Relaxed crystal structures

CsLuO2 (I-42d), relaxed in r2SCAN:
{"group": "I-42d", "cell": {"a": 6.296, "c": 9.121}, "sites": [["Cs", "4b", 0, 0, 0.5], ["Lu", "4a", 0, 0, 0], ["O", "8d", 0.1187, 0.25, 0.125]]}

Cs3Lu3HfO8 (P63/m), relaxed in r2SCAN:
{"group": "P6_3/m", "cell": {"a": 6.689, "c": 14.247}, "sites": [["Cs", "6h", 0.3437, 0.3063, 0.25], ["Lu", "6g", 0.5, 0, 0], ["Hf", "2b", 0, 0, 0], ["O", "4f", "2/3", "1/3", 0.0776], ["O", "12i", 0.1537, 0.316, 0.0752]]}

CsRb3Lu4O8 (R-3m), relaxed in r2SCAN:
{"group": "R-3m", "cell": {"a": 6.828, "c": 19.76}, "sites": [["Cs", "3a", 0, 0, 0], ["Rb", "9e", 0.5, 0, 0], ["Lu", "3b", 0, 0, 0.5], ["Lu", "9d", 0.5, 0, 0.5], ["O", "6c", 0, 0, 0.2244], ["O", "18h", 0.4995, 0.5005, 0.2231]]}

RbLuO2 (P63/mmc), relaxed in r2SCAN:
{"group": "P6_3/mmc", "cell": {"a": 3.399, "c": 12.961}, "sites": [["Rb", "2d", "1/3", "2/3", 0.75], ["Lu", "2a", 0, 0, 0], ["O", "4f", "1/3", "2/3", 0.0871]]}
